Relaxed surfaces of LiAlIn3As3Se2 (Imm2)

Miller indices refer to the conventional cell with roughly a = 4.2 Å, b = 4.2 Å, c = 29.3 Å. A slab's termination, or an adsorbate's site, needn't be the most stable one. Unless it was free, the lattice is the bulk crystal's, which may come from another functional.

A (100) slab (5 Al, 15 As, 15 In, 5 Li and 10 Se atoms), relaxed in r2SCAN+rVV10:
50
Lattice="4.1768 0 0 0 29.7238 0 0 0 22.7071" pbc="T T F"
As 2.088 7.191 6.765
As 2.088 25.222 6.781
Se 2.088 13.457 6.935
As 2.088 18.821 6.927
Se 2.088 1.467 7.279
Li 0 0.236 7.519
In 0 23.91 7.502
In 0 5.818 7.564
In 0 12.117 7.634
Al 0 17.844 7.749
In 2.088 8.458 9.043
In 2.088 20.361 9.12
In 2.088 26.505 9.122
As 0 10.106 9.195
As 0 21.914 9.191
Se 0 28.057 9.227
Al 2.088 2.56 9.282
As 0 3.947 9.311
Li 2.088 14.733 9.273
Se 0 16.112 9.406
Se 2.088 1.3 11.354
In 0 5.558 11.354
As 2.088 7.203 11.354
In 0 11.585 11.354
Se 2.088 13.198 11.354
Al 0 17.56 11.354
As 2.088 18.892 11.354
In 0 23.455 11.354
As 2.088 25.026 11.354
Li 0 29.499 11.354
Se 0 16.112 13.302
Al 2.088 2.56 13.425
As 0 3.947 13.396
Li 2.088 14.733 13.434
As 0 10.106 13.512
As 0 21.914 13.516
Se 0 28.057 13.48
In 2.088 20.361 13.588
In 2.088 26.505 13.585
In 2.088 8.458 13.665
Al 0 17.844 14.958
In 0 5.818 15.143
In 0 12.117 15.073
Li 0 0.236 15.188
In 0 23.91 15.205
Se 2.088 1.467 15.428
Se 2.088 13.457 15.772
As 2.088 18.821 15.78
As 2.088 7.191 15.942
As 2.088 25.222 15.927

A (001) slab (1 Al, 3 As, 3 In, 1 Li and 2 Se atoms), relaxed in r2SCAN+rVV10 with the first 4 atoms held:
10
Lattice="4.1768 0 0 0 4.1835 0 0 0 27.7521" pbc="T T F"
In 0 0 11.369
As 2.088 0 12.937
In 2.088 2.092 14.498
As 0 2.092 16.066
Se 2.088 0 7.23
Al 2.088 2.092 8.46
As 0 2.092 9.847
In 0 0 17.582
Se 2.088 0 19.275
Li 2.088 2.092 20.373

A (1 1 10) slab (5 Al, 15 As, 15 In, 5 Li and 10 Se atoms), relaxed in r2SCAN+rVV10 with the first 10 atoms held:
50
Lattice="5.9116 0 0 0.024 20.9594 0 0 0 23.0567" pbc="T T F"
As 4.427 10.251 11.362
In 5.907 12.408 11.423
Al 5.902 8.272 11.479
As 4.431 14.562 11.481
In 5.912 16.711 11.533
In 5.892 0.05 11.639
Li 5.897 4.234 11.631
Se 4.422 6.304 11.606
As 4.436 18.864 11.591
Se 4.417 2.202 11.695
As 4.359 14.405 6.985
As 4.251 18.802 6.957
As 4.248 2.131 7.065
Se 4.426 6.303 7.238
Se 4.237 10.457 7.449
Li 5.694 8.327 7.649
In 5.521 16.647 7.661
In 5.54 20.937 7.733
In 5.585 4.205 7.87
Al 5.431 12.454 7.887
As 1.498 12.32 9.271
In 2.98 14.503 9.257
In 3.046 18.846 9.323
In 3.048 2.156 9.429
Li 3.087 6.326 9.354
Al 2.878 10.27 9.446
As 1.539 16.688 9.394
As 1.505 0.017 9.498
Se 1.458 8.326 9.508
Se 1.56 4.297 9.624
As 1.485 8.202 13.435
Se 1.561 4.263 13.62
Al 2.99 6.239 13.624
In 3.037 10.299 13.639
As 1.495 12.434 13.577
In 3.001 14.571 13.723
As 1.496 16.733 13.693
In 2.917 18.946 13.731
Se 1.479 0.133 13.788
Li 3.043 2.173 13.902
Al 5.565 4.27 15.061
In 5.503 8.232 15.206
In 5.497 12.433 15.338
In 5.446 16.632 15.378
Li 5.663 0.063 15.577
Se 4.693 2.307 15.785
As 4.174 6.114 15.771
Se 4.308 18.866 15.938
As 4.198 10.316 16.03
As 4.166 14.533 16.123

A (101) slab (3 Al, 9 As, 9 In, 3 Li and 6 Se atoms), relaxed in r2SCAN+rVV10 with the first 10 atoms held:
30
Lattice="4.1768 0 0 -2.0884 15.0084 0 0 0 26.1895" pbc="T T F"
Al 2.088 1.782 11.313
As 0 3.09 11.497
In 2.088 7.745 12.152
As 0 9.298 12.371
Li 2.088 13.77 13
Se 2.088 0.197 13.202
In 0 4.355 13.787
As 2.088 5.909 14.006
In 0 10.546 14.659
Se 2.088 12.096 14.877
As 0 3.814 7.122
Al 2.088 2.72 7.788
As 0 10.084 7.863
In 2.088 8.655 8.4
Se 2.088 0.723 9.112
Li 2.088 14.382 9.094
In 0 4.914 9.57
As 2.088 6.479 9.816
In 0 10.998 10.356
Se 2.088 12.558 10.707
Al 2.088 1.135 15.487
As 0 2.492 15.612
In 2.088 7.008 16.448
As 0 8.64 16.491
Li 2.088 13.429 17.149
Se 0 14.664 17.225
In 0 4.176 17.571
In 0 10.403 18.355
As 2.088 5.408 18.531
Se 2.088 11.568 19.254
